Relaxed structures from a DFT study of interstitial H near the interface of nitrided SiO2 on 4H-SiC(11-20)

They can include metastable forms and reference structures, such as a clean host or a free molecule. Learned potentials proposed many of the starting structures, and made any amorphous part.

A periodic cell (C68H5N12O60Si107, charge -1), relaxed in HSE06:
252
Lattice="10.6618 0 0 0 10.0772 0 0.2082 1.0451 27.3764" pbc="T T T"
Si 2.626 0.185 0.623
C 2.711 2.137 0.585
Si 8.015 0.372 0.716
Si 0.937 2.886 0.666
Si 9.96 5.402 0.704
Si 6.181 7.813 0.733
C 6.29 9.682 0.716
N 7.886 2.09 0.837
N 6.165 4.69 0.84
Si 4.558 5.313 0.771
Si 0.926 7.859 0.79
Si 6.314 2.908 0.887
N 0.879 4.652 0.863
N 4.59 7.066 0.91
N 10.009 7.152 0.909
N 1 9.617 0.87
C 0.015 2.138 2.146
C 8.962 4.703 2.127
C 3.606 9.662 2.142
Si 0.06 0.254 2.182
Si 5.366 0.268 2.208
Si 3.572 2.748 2.215
Si 8.833 2.793 2.164
C 3.572 4.652 2.231
Si 7.142 5.224 2.197
Si 1.812 5.277 2.216
C 1.863 7.16 2.233
C 7.193 7.159 2.16
Si 3.63 7.766 2.218
Si 8.963 7.794 2.189
C 8.957 9.692 2.164
C 5.307 2.127 2.269
H 7.136 3.444 2.263
Si 2.709 0.231 3.714
Si 8.063 0.246 3.736
C 2.675 2.128 3.739
Si 0.898 2.757 3.72
Si 6.29 2.801 3.718
Si 9.816 5.291 3.721
Si 6.294 7.795 3.726
C 0.93 9.694 3.75
C 6.279 9.688 3.735
C 8.069 2.124 3.777
C 0.926 4.651 3.76
C 6.246 4.7 3.803
Si 4.479 5.29 3.77
C 4.505 7.188 3.772
C 9.824 7.19 3.76
Si 0.945 7.802 3.758
Si 0.05 0.247 5.283
Si 5.39 0.258 5.264
C 0.042 2.139 5.285
C 5.379 2.147 5.283
Si 3.6 2.757 5.269
Si 8.93 2.762 5.285
C 3.588 4.649 5.299
C 8.927 4.656 5.274
Si 1.817 5.278 5.285
Si 7.15 5.297 5.293
C 1.835 7.177 5.292
C 7.171 7.188 5.283
Si 3.612 7.808 5.287
Si 8.943 7.805 5.287
C 3.608 9.696 5.269
C 8.941 9.686 5.285
C 2.709 2.141 6.822
C 8.039 2.143 6.832
Si 0.935 2.763 6.811
Si 6.26 2.767 6.807
C 0.931 4.652 6.826
C 6.266 4.657 6.835
Si 4.49 5.283 6.818
Si 9.821 5.284 6.807
C 4.499 7.181 6.828
C 9.832 7.177 6.824
Si 0.944 7.803 6.815
Si 6.275 7.81 6.805
C 0.942 9.692 6.829
C 6.27 9.696 6.812
Si 2.716 10.326 6.807
Si 8.047 10.327 6.81
Si 1.824 5.284 8.349
C 7.167 7.182 8.343
Si 8.942 7.803 8.345
Si 5.382 10.33 8.337
C 5.373 2.145 8.352
C 10.706 2.139 8.356
Si 3.599 2.766 8.354
Si 8.929 2.764 8.357
C 3.6 4.655 8.359
C 8.932 4.653 8.355
Si 7.158 5.288 8.352
C 1.837 7.179 8.35
Si 3.611 7.806 8.354
C 3.605 9.696 8.355
C 8.939 9.693 8.355
Si 10.714 10.324 8.361
C 2.705 2.141 9.906
C 8.036 2.142 9.904
Si 0.926 2.759 9.889
Si 6.26 2.77 9.876
C 0.933 4.649 9.889
C 6.268 4.659 9.893
Si 4.494 5.288 9.882
Si 9.819 5.281 9.884
C 4.508 7.185 9.896
C 9.837 7.176 9.88
Si 0.953 7.801 9.876
Si 6.284 7.808 9.869
C 0.944 9.691 9.916
C 6.274 9.696 9.873
Si 2.719 10.323 9.894
Si 8.051 10.325 9.885
C 10.698 2.135 11.429
C 5.376 2.154 11.411
Si 3.588 2.771 11.44
Si 8.914 2.752 11.445
C 8.919 4.647 11.434
C 3.615 4.663 11.423
Si 1.83 5.274 11.41
Si 7.147 5.292 11.421
C 1.849 7.181 11.4
C 7.177 7.189 11.401
Si 3.629 7.805 11.432
Si 8.963 7.806 11.406
C 3.609 9.703 11.443
C 8.938 9.698 11.43
Si 5.396 10.33 11.397
Si 10.714 10.315 11.461
Si 9.841 5.29 12.936
C 9.89 7.177 12.937
Si 0.996 7.795 12.949
C 6.294 9.699 12.939
C 8.014 2.133 13.025
C 2.66 2.15 13.024
Si 0.885 2.726 12.989
Si 6.245 2.776 12.959
C 0.926 4.63 12.957
C 6.262 4.667 13.002
Si 4.477 5.296 12.976
C 4.554 7.178 13
Si 6.32 7.803 12.952
Si 2.704 10.343 12.984
Si 8.071 10.305 12.991
C 0.949 9.684 13.066
N 5.217 2.148 14.236
N 2.014 7.112 14.214
N 7.327 7.145 14.25
N 10.569 2.01 14.304
N 3.486 4.632 14.29
N 9.01 9.584 14.33
Si 3.638 2.881 14.446
Si 1.878 5.379 14.381
Si 7.242 5.389 14.44
Si 8.938 7.822 14.406
Si 5.344 10.464 14.35
Si 8.99 2.774 14.511
C 8.997 4.677 14.526
Si 3.586 7.829 14.455
C 3.648 9.694 14.461
Si 10.595 10.338 14.548
H 3.139 10.05 15.365
O 6.332 10.127 15.575
O 0.916 5.17 15.701
O 9.641 7.12 15.72
H 8.416 2.285 15.784
O 6.466 4.952 15.792
Si 9.98 5.514 15.89
O 4.161 7.336 15.894
O 3.148 2.536 15.98
O 0.433 9.926 16.078
O 4.156 4.691 17.104
Si 5.735 5.063 17.205
Si 6.374 10.024 17.154
Si 3.336 3.333 17.393
O 9.552 5.086 17.391
Si 4.619 7.604 17.414
O 5.114 9.129 17.609
O 7.741 9.339 17.601
O 5.824 6.577 17.747
Si 0.527 9.985 17.711
O 6.399 1.421 17.762
O 0.423 1.451 18.141
O 1.908 3.587 18.072
O 6.402 4.011 18.225
O 1.934 9.416 18.269
O 4.221 2.52 18.489
O 3.417 7.337 18.456
O 10.056 9.177 18.552
Si 5.827 2.58 18.698
Si 0.955 2.683 19.017
Si 9.875 5.039 18.971
Si 8.509 9.299 19.013
O 0.438 6.045 19.322
Si 2.735 8.5 19.343
O 10.316 3.55 19.412
O 7.893 8.037 19.804
O 8.618 5.51 19.884
O 8.252 10.605 19.943
O 3.933 9.303 20.063
O 6.305 2.349 20.204
O 1.81 2.217 20.299
O 1.784 7.896 20.505
Si 0.655 6.779 20.753
Si 8.429 6.868 20.769
Si 7.197 1.229 20.962
O 9.897 7.401 21.229
O 6.133 10.17 21.439
Si 4.554 9.786 21.471
O 3.744 1.053 21.81
Si 2.358 1.86 21.765
O 1.022 5.708 21.909
O 7.459 6.616 22.021
O 8.043 1.99 22.111
O 1.192 0.983 22.471
O 4.308 8.6 22.535
O 2.679 3.17 22.657
O 9.687 4.116 22.679
O 7.008 4.23 22.956
Si 8.324 3.282 23.063
Si 0.185 5.159 23.192
Si 6.839 5.809 23.302
O 5.299 6.317 23.544
Si 4.93 7.891 23.848
O 10.182 6.371 23.993
O 6.388 8.519 24.058
Si 1.018 10.856 24.069
Si 2.338 3.4 24.227
O 1.234 4.563 24.249
O 10.124 10.725 24.394
O 1.904 9.607 24.533
O 8.578 2.769 24.578
O 7.698 5.999 24.664
O 1.625 2.076 24.816
O 7.543 10.518 24.963
O 3.617 3.724 25.129
Si 9.099 6.673 25.138
O 3.989 8.245 25.125
O 8.873 8.267 25.056
Si 8.884 1.304 25.187
Si 7.415 8.938 25.207
Si 2.839 9.194 25.788
O 9.547 6.144 26.592
O 6.882 8.424 26.625
O 3.376 10.511 26.623
Si 4.065 4.002 26.668
O 9.161 1.2 26.761
H 0.41 3.629 26.8
O 1.875 8.391 26.803
O 5.607 3.517 26.906
O 4.054 5.635 26.856
H 5.962 11.087 27.206

A periodic cell (C136H9N24O120Si214, charge +1), relaxed in HSE06:
503
Lattice="10.6618 10.0772 0 -10.6618 10.0772 0 0.2082 1.0451 27.3764" pbc="T T T"
Si -8.028 10.238 0.607
Si 2.632 10.251 0.61
C -7.937 12.21 0.567
C 2.723 12.209 0.579
Si 0.954 12.959 0.65
Si 0.941 2.885 0.651
Si -0.717 5.388 0.689
Si -4.461 7.804 0.727
Si 6.198 7.831 0.72
C -4.353 9.685 0.718
C 6.305 9.694 0.713
Si -2.625 10.442 0.731
Si 8.02 10.489 0.738
Si -0.696 15.471 0.686
Si 4.458 5.353 0.75
Si 0.938 7.844 0.785
Si -4.389 12.788 0.766
Si 6.262 12.932 0.799
Si 4.59 15.358 0.795
Si 0.945 17.922 0.784
N -4.451 4.603 0.916
N 0.873 4.645 0.868
N -6.032 7.032 0.926
N -0.645 7.134 0.917
N 4.612 7.059 0.914
N -9.653 9.606 0.868
N 1.008 9.604 0.87
N -2.792 12.204 0.908
N 7.847 12.23 0.93
N 0.877 14.721 0.866
N -0.643 17.216 0.914
N -4.554 14.608 1.069
H -5.039 14.289 1.925
C 0.041 2.129 2.143
C -1.727 4.668 2.134
C -7.044 9.655 2.136
C 3.618 9.666 2.14
C 0.042 12.204 2.143
C -1.713 14.742 2.129
Si 0.079 0.241 2.184
Si -1.754 2.779 2.19
C 3.566 4.648 2.221
Si -3.499 5.281 2.213
Si 1.791 5.276 2.228
C -3.452 7.168 2.166
C 1.874 7.155 2.236
C 7.211 7.187 2.161
Si -7.012 7.744 2.221
Si -1.676 7.789 2.197
Si 3.634 7.773 2.233
C -1.692 9.692 2.169
C 8.966 9.706 2.166
Si -5.288 10.313 2.22
Si 0.082 10.313 2.187
Si 5.377 10.346 2.213
Si -7.1 12.807 2.203
Si -1.742 12.845 2.189
Si 3.581 12.821 2.214
C 3.582 14.717 2.233
Si 1.822 15.35 2.215
C 1.878 17.23 2.23
Si -1.665 17.89 2.191
C -5.319 12.207 2.252
C 5.345 12.223 2.259
Si -3.423 15.413 2.28
Si 0.912 2.75 3.733
Si -0.846 5.282 3.738
Si -4.36 7.79 3.744
C -9.723 9.687 3.748
C -4.373 9.686 3.739
C 6.288 9.695 3.736
Si -7.943 10.291 3.72
Si -2.589 10.316 3.743
Si 2.719 10.301 3.724
Si 8.072 10.33 3.744
C -7.97 12.195 3.73
C 2.692 12.196 3.736
Si 0.92 12.828 3.734
Si -0.825 15.363 3.744
C 0.929 4.643 3.763
C -4.377 4.66 3.769
Si 4.482 5.296 3.784
C -6.141 7.174 3.776
C -0.829 7.182 3.761
C 4.52 7.185 3.773
Si 0.955 7.796 3.769
Si 6.299 7.812 3.751
C 0.94 9.688 3.752
C -2.595 12.223 3.752
C 8.064 12.229 3.76
Si -4.378 12.825 3.785
Si 6.271 12.845 3.774
C -4.374 14.741 3.77
C 0.938 14.721 3.756
Si 4.495 15.35 3.773
C -0.829 17.262 3.756
Si 0.963 17.871 3.763
Si 0.06 0.239 5.291
C 0.049 2.132 5.28
Si -1.724 2.762 5.298
C 3.603 4.641 5.292
C -1.724 4.65 5.28
Si -3.498 5.282 5.3
Si 1.822 5.275 5.296
C -3.484 7.176 5.282
C 1.844 7.171 5.294
C 7.178 7.178 5.279
Si -7.039 7.795 5.298
Si -1.711 7.798 5.295
Si 3.618 7.803 5.304
C -7.047 9.686 5.267
C -1.716 9.688 5.282
C 3.615 9.689 5.27
C 8.946 9.689 5.281
Si -5.268 10.31 5.282
Si 0.06 10.317 5.293
Si 5.394 10.32 5.282
C -5.282 12.21 5.291
C 0.049 12.21 5.28
C 5.38 12.212 5.294
Si -7.064 12.827 5.28
Si -1.72 12.837 5.298
Si 3.599 12.829 5.284
C -1.723 14.728 5.275
C 3.605 14.718 5.296
Si -3.494 15.363 5.315
Si 1.831 15.351 5.294
C 1.844 17.248 5.292
Si -1.709 17.88 5.294
Si 0.939 2.756 6.821
C -4.388 4.65 6.83
C 0.941 4.645 6.826
Si -0.832 5.28 6.822
Si 4.496 5.279 6.833
C -6.155 7.173 6.83
C -0.823 7.174 6.823
C 4.507 7.174 6.829
Si -4.38 7.797 6.818
Si 0.951 7.798 6.828
Si 6.281 7.802 6.82
C -9.714 9.686 6.828
C -4.384 9.687 6.814
C 0.948 9.686 6.829
C 6.278 9.688 6.814
Si -7.94 10.316 6.818
Si -2.607 10.319 6.823
Si 2.721 10.319 6.821
Si 8.055 10.321 6.823
C -7.946 12.21 6.818
C -2.615 12.214 6.827
C 2.715 12.211 6.822
C 8.047 12.214 6.83
Si -4.391 12.836 6.83
Si 0.941 12.834 6.822
Si 6.27 12.839 6.829
C -4.39 14.726 6.83
C 0.942 14.722 6.824
Si -0.829 15.358 6.823
Si 4.498 15.354 6.831
C -0.823 17.251 6.821
Si 0.953 17.874 6.825
C -3.488 7.175 8.344
C 7.174 7.175 8.343
C 0.052 2.132 8.355
Si -1.725 2.758 8.369
C -1.723 4.646 8.356
C 3.606 4.647 8.358
Si -3.496 5.282 8.362
Si 1.83 5.278 8.361
C 1.843 7.172 8.351
Si -7.045 7.798 8.366
Si -1.713 7.797 8.357
Si 3.616 7.8 8.367
C -7.051 9.688 8.355
C -1.717 9.687 8.356
C 3.611 9.688 8.357
C 8.946 9.686 8.355
Si -5.275 10.319 8.351
Si 0.059 10.317 8.373
Si 5.387 10.321 8.351
C -5.283 12.213 8.351
C 0.051 12.21 8.355
C 5.379 12.214 8.353
Si -7.058 12.835 8.365
Si -1.724 12.835 8.368
Si 3.604 12.836 8.367
C -1.723 14.723 8.354
C 3.606 14.725 8.36
Si -3.496 15.359 8.364
Si 1.832 15.355 8.361
C 1.842 17.249 8.35
Si -1.713 17.875 8.356
Si 0.059 20.394 8.372
Si 0.933 2.753 9.899
C 0.939 4.642 9.89
C -4.388 4.651 9.892
Si -0.837 5.274 9.896
Si 4.5 5.281 9.893
C -6.148 7.178 9.898
C -0.819 7.17 9.882
C 4.514 7.177 9.897
Si -4.373 7.8 9.88
Si 0.958 7.794 9.887
Si 6.289 7.801 9.88
C -9.713 9.684 9.916
C -4.382 9.688 9.874
C 0.949 9.684 9.917
C 6.28 9.688 9.874
Si -7.938 10.316 9.905
Si -2.605 10.318 9.896
Si 2.724 10.316 9.906
Si 8.057 10.319 9.896
C -7.95 12.211 9.905
C -2.62 12.212 9.902
C 2.711 12.211 9.907
C 8.043 12.212 9.903
Si -4.395 12.84 9.887
Si 0.933 12.83 9.899
Si 6.267 12.84 9.887
C -4.388 14.728 9.892
C 0.939 14.719 9.89
Si -0.836 15.351 9.896
Si 4.5 15.358 9.893
C -0.819 17.246 9.881
Si 0.958 17.871 9.886
C 0.042 2.127 11.429
C -1.737 4.639 11.435
C 3.62 4.656 11.423
Si -3.509 5.285 11.43
Si 1.835 5.267 11.421
C -3.479 7.182 11.403
C 1.855 7.173 11.402
C 7.182 7.181 11.402
Si -7.028 7.798 11.442
Si -1.694 7.799 11.416
Si 3.634 7.798 11.442
C -7.048 9.695 11.445
C -1.719 9.691 11.431
C 3.614 9.695 11.445
C 8.943 9.69 11.431
Si -5.262 10.323 11.407
Si 5.4 10.324 11.407
C -5.281 12.224 11.411
C 0.041 12.204 11.429
C 5.381 12.224 11.412
Si -7.069 12.841 11.449
C -1.738 14.717 11.435
C 3.62 14.733 11.424
Si 1.835 15.344 11.42
Si -3.509 15.363 11.431
C 1.854 17.25 11.402
Si -1.694 17.876 11.415
Si -1.742 2.745 11.455
Si 0.057 10.308 11.471
Si -1.742 12.822 11.454
Si 3.593 12.841 11.45
Si 0.057 20.385 11.47
Si -0.816 5.283 12.945
C -0.767 7.17 12.939
C -4.364 9.692 12.941
C 6.298 9.692 12.941
Si -0.816 15.36 12.945
C -0.767 17.247 12.938
Si 0.89 2.719 12.996
C 0.931 4.623 12.96
Si 4.482 5.289 12.984
C -6.103 7.171 13.002
C 4.559 7.171 13.002
Si -4.338 7.796 12.96
Si 1 7.788 12.957
Si 6.324 7.797 12.96
Si -7.954 10.337 12.991
Si -2.587 10.298 12.999
Si 2.708 10.337 12.992
Si 8.074 10.298 12.999
C -7.996 12.221 13.024
C -2.643 12.203 13.026
C 2.665 12.221 13.025
C 8.019 12.203 13.026
Si -4.411 12.847 12.966
Si 0.89 12.796 12.997
Si 6.251 12.847 12.966
C -4.395 14.737 13.003
C 0.93 14.7 12.96
C 6.267 14.737 13.003
Si 4.482 15.366 12.984
Si 1 17.865 12.956
C 0.953 9.677 13.067
C 0.953 19.754 13.065
N 2.02 7.104 14.214
N -5.441 12.218 14.234
N 5.221 12.217 14.235
N -3.33 17.214 14.25
N 2.02 17.181 14.214
N -0.089 2.001 14.303
N 3.49 4.624 14.29
N -3.33 7.137 14.25
N -1.647 9.577 14.33
N 9.015 9.577 14.329
N -0.089 12.079 14.303
N 3.489 14.702 14.291
Si -3.416 5.382 14.449
Si 1.883 5.372 14.389
Si -1.721 7.816 14.414
Si -5.314 10.457 14.357
Si 5.348 10.457 14.357
Si 1.883 15.449 14.389
Si -3.417 15.459 14.449
Si -1.721 17.893 14.413
Si -1.667 2.767 14.519
C -1.661 4.669 14.529
Si -7.072 7.822 14.463
Si 3.59 7.822 14.463
C -7.01 9.687 14.463
C 3.652 9.687 14.464
Si -1.668 12.844 14.519
Si -7.018 12.952 14.453
Si 3.643 12.952 14.454
C -1.662 14.747 14.53
Si -0.063 10.33 14.554
Si -0.062 20.406 14.552
H -7.519 10.043 15.368
H 3.143 10.042 15.369
O -4.322 10.122 15.576
O 6.34 10.119 15.575
O 0.919 5.161 15.704
O -1.015 7.112 15.722
O 0.918 15.239 15.704
O -1.016 17.19 15.721
O -4.198 4.944 15.792
H -2.245 12.35 15.786
H 8.418 12.35 15.786
O -4.2 15.022 15.791
Si -0.679 5.506 15.897
O -6.493 7.325 15.894
O 4.168 7.324 15.893
Si -0.679 15.585 15.898
O -7.511 12.604 15.982
O 3.15 12.604 15.982
O 0.437 9.911 16.075
O 0.439 19.983 16.071
O 4.154 4.681 17.105
O 4.156 14.759 17.104
Si -4.285 10.017 17.157
Si 6.376 10.015 17.157
Si -4.929 15.132 17.209
Si 5.734 15.132 17.21
O -1.113 5.073 17.392
Si -6.039 7.596 17.416
Si 4.622 7.596 17.416
Si -7.326 13.4 17.399
Si 3.337 13.402 17.398
O -1.113 15.155 17.395
O -5.545 9.121 17.607
O 5.113 9.121 17.606
O -2.915 9.333 17.599
O 7.743 9.327 17.599
Si 0.525 9.976 17.71
Si 0.524 20.051 17.705
O -4.837 6.568 17.751
O 5.825 6.568 17.75
O -4.261 11.49 17.767
O 6.401 11.488 17.765
O 0.398 1.444 18.115
O 1.904 3.571 18.072
O 0.407 11.523 18.125
O 1.905 13.654 18.07
O -4.257 14.081 18.226
O 6.405 14.079 18.226
O -8.727 9.421 18.269
O 1.936 9.419 18.27
O 3.414 7.331 18.452
O -6.441 12.59 18.495
O 4.221 12.589 18.493
O 3.414 17.41 18.451
O -0.602 9.166 18.556
O -0.603 19.237 18.55
Si 5.827 12.65 18.697
Si -4.835 12.651 18.699
Si 0.94 2.664 19
Si -0.791 5.027 18.971
Si -2.15 9.291 19.011
Si 8.513 9.288 19.008
Si 0.945 12.748 19.005
Si -0.79 15.107 18.974
O 0.434 6.035 19.318
Si -7.928 8.497 19.336
Si 2.734 8.495 19.337
O 0.435 16.114 19.323
O -0.349 3.539 19.416
O -0.349 13.619 19.416
O -2.769 8.03 19.804
O -2.767 18.108 19.808
O -2.046 5.498 19.888
O -2.411 10.594 19.947
O 8.256 10.595 19.94
O -2.045 15.577 19.894
O -6.729 9.3 20.059
O 3.933 9.294 20.063
O -4.358 12.422 20.208
O 6.304 12.418 20.206
O -8.874 12.243 20.278
O 1.797 12.265 20.286
O 1.784 7.892 20.503
O 1.786 17.972 20.503
Si 0.656 6.775 20.742
Si 0.659 16.854 20.747
Si -2.23 6.861 20.762
Si -2.227 16.941 20.766
Si 7.197 11.294 20.95
Si -3.47 11.296 20.955
O -0.764 7.387 21.234
O -0.761 17.467 21.24
O -4.538 10.17 21.448
O 6.134 10.163 21.442
Si -6.114 9.78 21.465
Si 4.554 9.786 21.462
Si -8.331 11.907 21.743
Si 2.349 11.921 21.745
O -6.946 11.105 21.831
O 3.737 11.122 21.816
O 1.027 5.702 21.903
O 1.029 15.782 21.91
O -3.197 6.616 22.024
O -3.192 16.698 22.032
O 8.04 12.049 22.113
O -2.627 12.053 22.118
O -6.354 8.592 22.535
O 4.309 8.608 22.544
O -9.504 11.053 22.477
O 1.184 11.052 22.474
O -8.017 13.234 22.624
O 2.661 13.24 22.637
O -0.988 4.114 22.669
O -0.989 14.194 22.668
Si -2.349 3.276 23.039
Si -2.348 13.356 23.043
O -3.666 14.304 22.96
O 6.996 14.3 22.951
Si 0.176 5.155 23.168
Si 0.18 15.227 23.172
Si -3.822 5.801 23.288
Si -3.822 15.884 23.292
O -5.356 6.315 23.554
O 5.306 6.325 23.559
Si -5.725 7.889 23.837
Si 4.937 7.9 23.841
O -0.473 6.364 23.992
O -0.475 16.434 24.001
O -4.274 8.533 24.071
O 6.391 8.538 24.08
Si -9.653 10.845 24.07
Si 1.02 10.849 24.065
Si 2.307 3.385 24.183
O 1.207 4.544 24.244
Si 2.321 13.466 24.198
O 1.206 14.613 24.248
O -0.531 10.728 24.428
O -8.768 9.593 24.535
O 1.89 9.59 24.541
O 10.125 10.719 24.452
O 8.559 12.847 24.566
O -2.097 12.855 24.572
O -2.969 5.993 24.663
O -2.977 16.072 24.676
O -9.024 12.137 24.818
O 1.649 12.135 24.82
O -3.106 10.517 25.031
Si -1.564 6.66 25.12
O -6.663 8.232 25.127
O 4.002 8.237 25.137
O -1.778 8.259 25.064
O 7.555 10.51 25.072
O -7.069 13.813 25.089
O 3.596 13.82 25.109
Si -1.564 16.734 25.125
O -1.777 18.332 25.077
Si -3.234 8.928 25.207
Si 7.429 8.922 25.222
Si -1.772 11.403 25.188
Si 8.886 11.409 25.206
Si -7.818 9.176 25.768
Si 2.843 9.184 25.774
O -1.127 6.13 26.589
O -3.754 8.404 26.637
O 6.898 8.365 26.647
O -7.274 10.492 26.621
O 3.387 10.496 26.627
Si -6.633 14.06 26.611
Si 4.045 14.071 26.633
O -1.149 16.204 26.604
H 0.419 3.623 26.787
O 4.122 5.623 26.816
O 1.903 8.373 26.815
O -1.489 11.382 26.777
O 9.172 11.418 26.792
O -5.066 13.553 26.808
H 0.417 13.698 26.793
O 1.891 18.454 26.805
O 5.593 13.55 26.85
O 4.115 15.695 26.865
H -4.683 11.058 27.196
H 5.976 11.088 27.2
